Relaxed structures: P63/mmc Dy(0001) on P3121 BiPO4(10-10)

4 cells of Dy(0001) on 1 of BiPO4(10-10), with [1-100] along [0001]; the film is strained by +2.8% and −4.0% in the plane and +0.6% along its normal. The learned potential PET-MAD placed the film on the substrate, for up to three pairs of terminations. DFT then relaxed up to 6 Å on each side of the interface, with the rest of the substrate held and the rest of the film rigid, and the same atoms of each slab alone.

The interface (Bi9Dy20O36P9), relaxed in r2SCAN+rVV10:
74
Lattice="6.4439 0 0 0 6.9527 0 0 0 44.8" pbc="T T F"
O 3.152 1.687 7.299
O 5.154 0.032 7.588
P 4.286 1.02 8.281
Bi 1.47 1.081 8.474
O 5.226 2.151 8.839
O 3.207 4.658 9.338
O 3.346 0.531 9.461
O 1.252 2.928 9.567
Bi 5.245 3.725 10.307
P 2.279 3.914 10.309
O 3.274 3.066 11.184
O 1.354 4.788 11.175
O 5.623 1.937 11.669
O 5.333 4.829 12.525
O 0.816 0.257 12.605
P 0 1.528 12.912
Bi 3.222 1.666 13.153
O 1.028 2.611 13.287
O 3.268 6.088 13.268
Bi 1.074 5.143 13.402
P 4.296 5.004 13.642
O 3.454 3.75 13.92
O 5.416 1.31 14.038
O 5.138 5.39 14.867
O 2.99 1.289 15.341
O 1.12 6.508 15.537
Bi 5.37 0.144 16.288
P 2.148 0.421 16.288
O 3.176 6.508 17.039
O 1.306 1.289 17.235
O 5.602 5.39 17.709
O 5.323 1.31 18.538
O 0.842 3.75 18.656
P 0 5.004 18.934
Bi 3.222 5.143 19.174
O 3.268 2.611 19.289
O 1.028 6.088 19.308
Bi 1.074 1.666 19.423
P 4.298 1.527 19.666
O 3.468 0.265 19.936
O 5.415 4.783 20.077
O 5.145 1.932 20.89
O 1.168 3.126 21.432
O 2.971 4.873 21.362
Bi 5.439 3.701 22.232
P 2.182 3.918 22.262
O 1.343 0.499 22.561
O 3.272 3.103 23.02
O 1.334 4.539 23.402
P 0.841 1.012 23.831
O 6.017 1.943 23.773
Bi 4.09 6.374 23.967
O 1.76 1.892 24.797
O 0.537 6.918 25.006
Dy 2.524 3.89 25.199
Dy 5.694 1.969 26.002
Dy 2.484 0.391 26.346
Dy 5.734 5.617 26.346
Dy 0.721 3.793 28.734
Dy 3.832 2.168 28.911
Dy 0.461 0.361 29.095
Dy 3.756 5.545 29.079
Dy 2.609 0.385 31.708
Dy 5.831 2.123 31.708
Dy 2.609 3.861 31.708
Dy 5.831 5.599 31.708
Dy 0.521 0.378 34.588
Dy 3.743 2.116 34.588
Dy 0.521 3.854 34.588
Dy 3.743 5.592 34.588
Dy 2.592 0.374 37.343
Dy 5.814 2.113 37.343
Dy 2.592 3.851 37.343
Dy 5.814 5.589 37.343

The strained slab of P63/mmc Dy(0001) alone (Dy20), relaxed in r2SCAN+rVV10:
20
Lattice="6.4439 0 0 0 6.9527 0 0 0 25.6" pbc="T T F"
Dy 2.743 0.252 7.293
Dy 5.964 1.99 7.296
Dy 2.743 3.727 7.294
Dy 5.965 5.466 7.294
Dy 0.656 0.251 10.005
Dy 3.878 1.99 10.005
Dy 0.656 3.728 10.005
Dy 3.878 5.466 10.004
Dy 2.747 0.254 12.807
Dy 5.969 1.992 12.807
Dy 2.747 3.73 12.807
Dy 5.969 5.468 12.807
Dy 0.659 0.246 15.687
Dy 3.881 1.984 15.687
Dy 0.659 3.723 15.687
Dy 3.881 5.461 15.687
Dy 2.73 0.243 18.442
Dy 5.952 1.981 18.442
Dy 2.73 3.719 18.442
Dy 5.952 5.458 18.442
